Relaxed structures from a DFT study of gaseous Zn(SH)2; name: bis(sulfanyl)zinc

They can include metastable forms and fragments. An ion may have rearranged or come apart. Learned potentials proposed many of the starting structures.

The neutral form of Zn(SH)2 (2 H, 2 S and 1 Zn atoms, singlet), relaxed in ωB97X-D3(BJ):
5
pbc="F F F"
Zn -0.3 -0.183 -0.105
S 0.699 -0.802 -1.913
H 1.19 0.422 -2.155
S -1.321 0.421 1.694
H -0.269 0.143 2.479

The cation of Zn(SH)2 (2 H, 2 S and 1 Zn atoms, charge +1, doublet), relaxed in ωB97X-D3(BJ):
5
pbc="F F F"
Zn 0.045 0.019 -0.067
S 0.987 -0.476 -1.895
H 1.455 0.772 -2.071
S -1.006 0.468 1.921
H -1.48 -0.783 2.111

The anion of Zn(SH)2 (2 H, 2 S and 1 Zn atoms, charge -1, doublet), relaxed in ωB97X-D3(BJ):
5
pbc="F F F"
Zn 0.947 -0.038 -0.471
S 0.499 2.198 -0.086
H -0.687 1.96 0.494
S -0.699 -1.508 0.234
H -0.061 -2.612 -0.171
